Relaxed crystal structures

Rb2Se (Fm-3m), relaxed in r2SCAN+rVV10:
{"group": "Fm-3m", "cell": {"a": 7.98}, "sites": [["Rb", "8c", 0.25, 0.25, 0.25], ["Se", "4a", 0, 0, 0]]}

Rb2Se3 (Cmc21), relaxed in r2SCAN+rVV10:
{"group": "Cmc2_1", "cell": {"a": 7.769, "b": 10.857, "c": 7.833}, "sites": [["Rb", "4a", 0, 0.42, 0.875], ["Rb", "4a", 0, 0.9019, 0.154], ["Se", "4a", 0, 0.2107, 0.2052], ["Se", "8b", 0.241, 0.1623, 0.0278]]}

Rb2Se (Pnma), relaxed in r2SCAN+rVV10:
{"group": "Pnma", "cell": {"a": 8.404, "b": 5.233, "c": 10.293}, "sites": [["Se", "4c", 0.2526, 0.25, 0.1125], ["Rb", "4c", 0.3485, 0.25, 0.4265], ["Rb", "4c", 0.9727, 0.25, 0.6772]]}

Rb2MnSe2 (Ibam), relaxed in r2SCAN+rVV10:
{"group": "Ibam", "cell": {"a": 7.277, "b": 13.671, "c": 6.465}, "sites": [["Rb", "8j", 0.1624, 0.353, 0], ["Mn", "4a", 0, 0, 0.25], ["Se", "8j", 0.1887, 0.1023, 0]]}

Rb2HgSe2 (Ibam), relaxed in r2SCAN+rVV10:
{"group": "Ibam", "cell": {"a": 7.202, "b": 13.847, "c": 6.978}, "sites": [["Rb", "8j", 0.1776, 0.3569, 0], ["Hg", "4a", 0, 0, 0.25], ["Se", "8j", 0.1995, 0.1083, 0]]}

RbTlSe (Pnma), relaxed in r2SCAN+rVV10:
{"group": "Pnma", "cell": {"a": 7.919, "b": 4.332, "c": 12.206}, "sites": [["Se", "4c", 0.1743, 0.25, 0.1124], ["Tl", "4c", 0.3073, 0.25, 0.4482], ["Rb", "4c", 1.015, 0.25, 0.7031]]}

RbNaSe (Pnma), relaxed in r2SCAN+rVV10:
{"group": "Pnma", "cell": {"a": 8.346, "b": 4.945, "c": 8.531}, "sites": [["Se", "4c", 0.2085, 0.25, 0.1022], ["Na", "4c", 0.3544, 0.25, 0.4233], ["Rb", "4c", 0.9965, 0.25, 0.6845]]}

RbTlSe (P-43m), relaxed in r2SCAN+rVV10:
{"group": "P-43m", "cell": {"a": 7.447}, "sites": [["Rb", "1b", 0.5, 0.5, 0.5], ["Rb", "3c", 0, 0.5, 0.5], ["Se", "4e", 0.2135, 0.2135, 0.2135], ["Tl", "4e", 0.8136, 0.8136, 0.8136]]}

Rb2HgSe (Fm-3m), relaxed in r2SCAN+rVV10:
{"group": "Fm-3m", "cell": {"a": 8.158}, "sites": [["Rb", "8c", 0.25, 0.25, 0.25], ["Se", "4a", 0, 0, 0], ["Hg", "4b", 0.5, 0.5, 0.5]]}

RbTlSe (C2/m), relaxed in r2SCAN+rVV10:
{"group": "C2/m", "cell": {"a": 15.318, "b": 4.398, "c": 8.139, "beta": 131.31}, "sites": [["Se", "4i", 0.3315, 0, 0.8863], ["Tl", "4i", 0.3362, 0, 0.2567], ["Rb", "4i", 0.9344, 0, 0.7158]]}

CsRb2TlSe2 (Pmn21), relaxed in r2SCAN+rVV10:
{"group": "Pmn2_1", "cell": {"a": 5.318, "b": 8.126, "c": 10.146}, "sites": [["Se", "2a", 0, 0.9906, 0.11], ["Se", "2a", 0, 0.4586, 0.4029], ["Tl", "2a", 0, 0.0893, 0.4322], ["Rb", "2a", 0, 0.5839, 0.0881], ["Rb", "2a", 0, 0.7455, 0.6942], ["Cs", "2a", 0, 0.2268, 0.8158]]}

RbTlSe (F-43m), relaxed in r2SCAN+rVV10:
{"group": "F-43m", "cell": {"a": 7.722}, "sites": [["Se", "4a", 0, 0, 0], ["Rb", "4c", 0.25, 0.25, 0.25], ["Tl", "4d", 0.75, 0.75, 0.75]]}

CsRb2TlSe2 (P21/m), relaxed in r2SCAN+rVV10:
{"group": "P2_1/m", "cell": {"a": 8.112, "b": 5.303, "c": 10.219, "beta": 87.34}, "sites": [["Se", "2e", 0.2498, 0.25, 0.1079], ["Se", "2e", 0.7008, 0.25, 0.3937], ["Tl", "2e", 0.3427, 0.25, 0.4281], ["Rb", "2e", 0.8299, 0.25, 0.0766], ["Cs", "2e", 0.9715, 0.25, 0.6745], ["Rb", "2e", 0.4925, 0.25, 0.8072]]}
